Relaxed structures: Fm-3m SrSe(100) on F-43m LuNiSb(100)

2 cells of SrSe(100) on 2 of LuNiSb(100), with [010] along [001]; the film is strained by −0.8% and −0.8% in the plane and +0.5% along its normal. The learned potential PET-MAD placed the film on the substrate, for up to three pairs of terminations. DFT then relaxed up to 6 Å on each side of the interface, with the rest of the substrate held and the rest of the film rigid, and the same atoms of each slab alone.

The interface (16 Lu, 16 Ni, 16 Sb, 12 Se and 12 Sr atoms), relaxed in r2SCAN+rVV10:
72
Lattice="4.3831 4.3831 0 -4.3831 4.3831 0 0 0 56" pbc="T T F"
Ni 0 6.573 7.169
Sb -0.002 0.011 8.322
Sb -0.003 4.366 8.323
Lu -2.131 2.19 8.399
Lu 2.127 2.19 8.398
Ni -2.193 4.381 9.94
Ni 2.192 4.382 9.94
Sb -2.187 2.188 11.476
Sb 2.185 2.191 11.476
Lu -0.002 4.388 11.469
Lu 0.001 8.76 11.469
Ni 0 2.192 13.017
Ni 0 6.575 13.017
Sb 0 0 14.567
Lu -2.192 2.192 14.567
Lu 2.192 2.192 14.567
Sb 0 4.383 14.567
Ni -2.192 4.383 16.116
Ni 2.192 4.383 16.116
Lu 0 0 17.666
Sb -2.192 2.192 17.666
Sb 2.192 2.192 17.666
Lu 0 4.383 17.666
Ni 0 2.192 19.216
Ni 0 6.575 19.216
Sb 0 0 20.765
Lu -2.192 2.192 20.765
Lu 2.192 2.192 20.765
Sb 0 4.383 20.765
Ni -2.192 4.383 22.315
Ni 2.192 4.383 22.315
Lu 0 0 23.865
Sb -2.192 2.192 23.865
Sb 2.192 2.192 23.865
Lu 0 4.383 23.865
Ni 0 2.192 25.414
Ni 0 6.575 25.414
Lu -2.184 2.19 26.943
Lu 2.185 2.19 26.943
Sb 0 4.39 26.975
Sb 0 8.757 26.975
Ni -2.191 4.381 28.498
Ni 2.192 4.381 28.498
Sb -2.137 2.188 29.994
Sb 2.137 2.188 29.994
Lu 0 4.478 30.128
Lu 0 8.664 30.128
Ni 0 2.188 31.413
Se 0 0.155 33.066
Se 0 4.217 33.066
Sr -2.035 6.569 33.231
Sr 2.036 6.569 33.231
Sr 0 0.027 36.281
Sr 0 4.341 36.281
Se -2.161 6.567 36.309
Se 2.161 6.567 36.309
Se -0.001 4.377 39.417
Sr -2.192 6.568 39.417
Sr 2.191 6.568 39.417
Se -0.001 8.76 39.417
Sr -0.001 4.377 42.558
Se -2.192 6.568 42.558
Se 2.191 6.568 42.558
Sr -0.001 8.76 42.558
Sr -2.188 2.19 45.701
Se 0 4.381 45.675
Sr -2.188 6.573 45.701
Se 0 8.764 45.675
Sr 0.001 4.381 48.746
Sr 0.001 8.764 48.746
Se -2.191 2.19 48.828
Se -2.191 6.573 48.828

The strained slab of Fm-3m SrSe(100) alone (12 Se and 12 Sr atoms), relaxed in r2SCAN+rVV10:
24
Lattice="4.3831 4.3831 0 -4.3831 4.3831 0 0 0 28.8" pbc="T T F"
Se 0.002 4.363 6.561
Sr -2.188 6.554 6.642
Sr 2.194 6.552 6.642
Se 0.003 8.746 6.562
Sr 0.001 4.361 9.685
Se -2.191 6.553 9.712
Se 2.192 6.553 9.712
Sr 0.002 8.744 9.685
Se 0.001 4.358 12.828
Sr -2.19 6.55 12.828
Sr 2.193 6.55 12.828
Se 0.001 8.741 12.828
Sr 0.001 4.358 15.969
Se -2.19 6.55 15.969
Se 2.193 6.55 15.969
Sr 0.001 8.741 15.969
Se 0.002 4.362 19.086
Sr -2.186 6.554 19.112
Sr 2.197 6.554 19.112
Se 0.002 8.745 19.086
Sr 0.003 4.363 22.157
Se -2.189 6.555 22.239
Se 2.194 6.555 22.239
Sr 0.003 8.746 22.157
